Relaxed surfaces of LaMgGa (P-62m)

Miller indices refer to the conventional cell with roughly a = 7.6 Å, c = 4.6 Å. A slab's termination, or an adsorbate's site, needn't be the most stable one. Unless it was free, the lattice is the bulk crystal's, which may come from another functional.

A (11-21) slab (12 Ga, 12 La and 12 Mg atoms), relaxed in r2SCAN with the first 18 atoms held:
36
Lattice="8.8842 0 0 -0.8222 8.8461 0 0 0 25.959" pbc="T T F"
Mg 3.662 4.018 10.753
Ga 5.649 6.198 10.806
La 1.37 1.503 11.255
Mg 6.898 0.17 11.565
Mg -0.469 6.884 11.565
La 7.019 3.574 12.048
La 2.909 7.319 12.048
Ga 4.442 1.625 12.272
Ga 1.207 4.573 12.272
Ga 0 0 13.739
Mg 6.075 6.666 13.687
La 3.783 4.151 14.188
Mg 2.767 0.686 14.499
Mg 0.427 2.818 14.499
La 6.144 1.121 14.981
La 0.548 6.222 14.981
Ga 6.855 4.273 15.206
Ga 3.62 7.221 15.206
Mg 1.333 1.462 7.961
Ga 3.165 3.473 8.133
La 7.046 7.731 8.433
Mg 5.849 4.06 8.593
Mg 3.501 6.2 8.593
La 4.607 0.893 9.121
La 0.463 4.669 9.121
Ga 7.675 1.87 9.279
Ga 1.152 7.815 9.279
Ga 2.386 2.618 16.63
Mg 0.433 0.476 16.739
La 6.2 6.803 17.184
Mg 5.102 3.332 17.451
Mg 2.845 5.389 17.451
La 3.712 0.009 17.884
Ga 6.735 1.071 17.937
La -0.334 3.696 17.884
Ga 0.443 6.805 17.937

A (11-20) slab (9 Ga, 9 La and 9 Mg atoms), relaxed in r2SCAN with the first 9 atoms held:
27
Lattice="4.6304 0 0 0 13.1327 0 0 0 25.964" pbc="T T F"
Mg 2.315 4.983 11.611
Mg 2.315 8.149 11.611
Ga 2.315 2.189 12.525
Ga 0 6.566 12.525
Ga 2.315 10.944 12.525
La 0 0 13.106
La 0 3.786 14.13
La 0 9.347 14.13
Mg 2.315 6.566 14.353
Mg 2.315 1.641 8.043
Mg 2.315 11.492 8.043
Ga 0 0 8.739
Ga 2.315 4.375 8.841
Ga 2.315 8.757 8.841
La 0 6.566 9.268
La 0 2.776 10.274
La 0 10.356 10.274
Mg 2.315 0 10.588
Mg 2.315 1.576 15.399
Mg 2.315 11.557 15.399
Ga 0 0 16.274
Ga 2.315 4.344 16.426
Ga 2.315 8.789 16.426
La 0 6.566 16.889
La 0 2.685 17.818
La 0 10.448 17.818
Mg 2.315 0 18.08

A (20-21) slab (24 Ga, 24 La and 24 Mg atoms), relaxed in r2SCAN with the first 34 atoms held:
72
Lattice="11.9687 0 0 -4.8033 14.3835 0 0 0 26.353" pbc="T T F"
La 8.55 5.16 11.427
Ga 5.374 5.792 11.391
La 6.149 12.352 11.427
Ga 2.972 12.983 11.391
Mg 0.633 1.175 11.79
Ga 3.583 1.196 11.837
La 2.566 4.241 11.837
Mg -1.768 8.367 11.79
Ga 1.181 8.388 11.837
La 0.164 11.433 11.837
Mg 5.953 2.952 11.885
Mg 3.551 10.143 11.885
La 9.199 1.38 12.248
La 6.797 8.571 12.248
Ga -0.61 3.793 12.284
Ga -3.012 10.985 12.284
Mg 5.953 0.061 13.176
Mg 3.551 7.253 13.176
La 0.164 6.356 14.105
Ga 8.957 6.988 14.069
La -2.237 13.548 14.105
Ga 6.555 14.18 14.069
Mg 4.216 2.371 14.468
Ga 7.165 2.393 14.516
La 6.149 5.438 14.516
Mg 1.814 9.563 14.468
Ga 4.764 9.585 14.516
La 3.747 12.63 14.516
Mg 9.536 4.148 14.563
Mg 7.134 11.34 14.563
La 0.813 2.576 14.926
La -1.589 9.768 14.926
Ga 2.972 4.99 14.962
Ga 0.571 12.181 14.962
Mg 8.235 5.077 8.16
La 4.951 4.013 8.852
Ga 1.857 4.575 8.877
La 2.595 11.205 8.871
Ga -0.516 11.809 8.86
Mg 9.18 0.066 9.133
La -0.933 3.016 9.128
Mg 6.572 7.313 9.077
La 8.46 10.42 9.114
Mg 2.184 1.774 9.21
Mg -0.325 9.044 9.177
Ga 11.952 0.027 9.309
Ga 9.401 7.371 9.314
Ga 7.796 2.568 9.506
La 5.666 0.126 9.595
La 3.194 7.333 9.59
Ga 5.309 9.711 9.681
Mg -0.132 6.086 10.405
Mg -2.473 13.285 10.475
Mg 9.573 1.329 15.94
Mg 7.166 8.518 15.88
Ga 0.675 8.154 16.669
La 6.154 0.296 16.763
Ga 2.98 0.96 16.843
La 3.784 7.517 16.76
Ga -1.181 3.817 17.041
Ga 8.335 10.832 17.044
Mg 5.511 10.899 17.134
Mg 8.01 3.813 17.193
La -2.258 6.831 17.243
Mg -1.439 12.52 17.22
La 7.258 13.762 17.223
Mg 1.109 5.478 17.275
La 4.409 3.825 17.481
Ga 6.544 6.174 17.472
La 1.913 10.981 17.499
Ga 4.045 13.291 17.495
Mg 1.146 2.703 18.193

A (0001) slab (9 Ga, 9 La and 9 Mg atoms), relaxed in r2SCAN with the first 9 atoms held:
27
Lattice="7.5822 0 0 -3.7911 6.5664 0 0 0 27.2159" pbc="T T F"
Mg 1.828 0 12.45
Mg -0.914 1.583 12.45
Ga 3.791 2.189 12.45
Ga 0 4.378 12.45
Mg 2.877 4.983 12.45
Ga 0 0 14.766
La 4.372 0 14.766
La 1.605 2.78 14.766
La -2.186 3.786 14.766
Mg 1.929 0 7.885
Mg -0.965 1.671 7.885
Mg 2.826 4.896 7.885
Ga 3.791 2.189 8.064
Ga 0 4.378 8.064
Ga 0 0 10.135
La 4.416 0 10.114
La 1.583 2.742 10.114
La -2.208 3.824 10.114
Mg 1.811 0 17.102
Mg -0.905 1.568 17.102
Mg 2.886 4.998 17.102
Ga 3.791 2.189 17.151
Ga 0 4.378 17.151
Ga 0 0 19.344
La 4.435 0 19.293
La 1.573 2.725 19.293
La -2.218 3.841 19.293

A (21-31) slab (15 Ga, 15 La and 15 Mg atoms), relaxed in r2SCAN with the first 17 atoms held:
45
Lattice="8.8842 0 0 1.5911 11.8625 0 0 0 26.2421" pbc="T T F"
La 8.61 10.716 11.604
Ga 6.855 2.08 11.83
La 3.783 1.055 11.86
Ga 4.827 6.582 12.195
Mg 5.253 9.501 12.234
Ga 2.798 11.085 12.559
Mg 2.84 4.457 12.683
Mg 7.593 7.434 12.761
La 2.087 7.976 13.121
La 0.548 2.144 13.791
La 6.196 4.347 14.047
Ga 9.269 5.371 14.018
Mg 6.075 0.929 14.421
Ga 7.24 9.873 14.382
Ga 3.62 2.513 14.747
Mg 5.253 7.748 14.871
Mg 10.006 10.725 14.949
Ga 8.794 0.037 8.149
Mg 9.143 2.827 8.117
Mg 8.551 9.915 8.401
Ga 6.915 4.462 8.515
Mg 2.545 0.657 8.603
La 6.067 1.465 8.756
La 6.258 7.405 9.452
Ga 6.06 10.634 9.602
La 2.949 9.609 9.684
Ga 2.402 3.203 10.042
Mg 2.669 6.057 10.019
Ga 9.251 7.82 10.337
Mg 0.361 1.154 10.62
Mg 5.093 4.151 10.612
La 8.585 4.693 10.974
La 4.51 11.25 15.218
La 2.951 5.421 16.024
La 8.597 7.614 16.223
Ga 2.777 8.693 16.232
Ga 7.991 1.308 16.533
Mg 8.439 4.164 16.654
Ga 6.04 5.774 16.893
Mg 1.869 2.149 17.14
Mg 7.64 11.107 17.097
La 5.278 2.663 17.49
La 5.289 8.691 18.003
La 2.135 10.965 18.235
Ga 5.076 11.86 18.171
